Relaxed crystal structures

Ca2PF (Pmmn), relaxed in r2SCAN:
{"group": "Pmmn", "origin": 2, "cell": {"a": 3.884, "b": 4.278, "c": 10.206}, "sites": [["Ca", "2a", 0.25, 0.25, 0.1112], ["Ca", "2b", 0.25, 0.75, 0.3855], ["P", "2a", 0.25, 0.25, 0.8228], ["F", "2a", 0.25, 0.25, 0.4709]]}

Ca2PF (R-3m), relaxed in r2SCAN:
{"group": "R-3m", "cell": {"a": 4.082, "c": 17.36}, "sites": [["Ca", "6c", 0, 0, 0.249], ["P", "3a", 0, 0, 0], ["F", "3b", 0, 0, 0.5]]}

Ca2PF (P3m1), relaxed in r2SCAN:
{"group": "P3m1", "cell": {"a": 4.189, "c": 6.28}, "sites": [["P", "1a", 0, 0, 0], ["Ca", "1b", "1/3", "2/3", 0.2083], ["Ca", "1c", "2/3", "1/3", 0.7525], ["F", "1b", "1/3", "2/3", 0.5635]]}
